Relaxed surfaces of FeBi2 (I4/mcm)

Miller indices refer to the conventional cell with roughly a = 7.0 Å, c = 5.8 Å. A slab's termination, or an adsorbate's site, needn't be the most stable one. Unless it was free, the lattice is the bulk crystal's, which may come from another functional.

A (112) slab (24 Bi and 12 Fe atoms), relaxed in r2SCAN:
36
Lattice="5.8704 0 0 0 9.9607 0 0 0 29.1616" pbc="T T F"
Bi 1.256 1.535 7.164
Bi 3.405 9.304 7.476
Bi 3.589 3.294 8.321
Fe 4.984 1.037 9.026
Bi 0.778 8.779 9.193
Fe 2.654 0.833 9.636
Bi 5.746 5.731 9.801
Fe 2.465 4.934 10.244
Bi 0.95 2.679 10.531
Bi 2.787 7.4 11.371
Bi 4.251 0.846 11.843
Fe 1.352 0.122 11.936
Bi 4.195 4.117 12.275
Fe 1.214 5.031 12.423
Bi 5.767 7.52 12.895
Bi 1.381 2.545 13.824
Fe 0.045 0.021 14.45
Bi 2.898 9.104 14.465
Fe 5.71 4.965 14.732
Bi 2.857 5.845 14.717
Bi 4.376 2.441 15.36
Bi 5.859 7.426 16.287
Fe 4.543 9.915 16.762
Bi 1.562 0.868 16.909
Fe 4.406 4.862 17.247
Bi 1.508 4.138 17.34
Bi 2.969 7.546 17.812
Bi 4.81 2.306 18.653
Fe 3.29 0.05 18.94
Bi 0.013 9.218 19.386
Fe 3.107 4.151 19.548
Bi 4.985 6.166 19.984
Fe 0.779 3.946 20.159
Bi 2.176 1.692 20.868
Bi 2.354 5.652 21.7
Bi 4.5 3.461 22.021
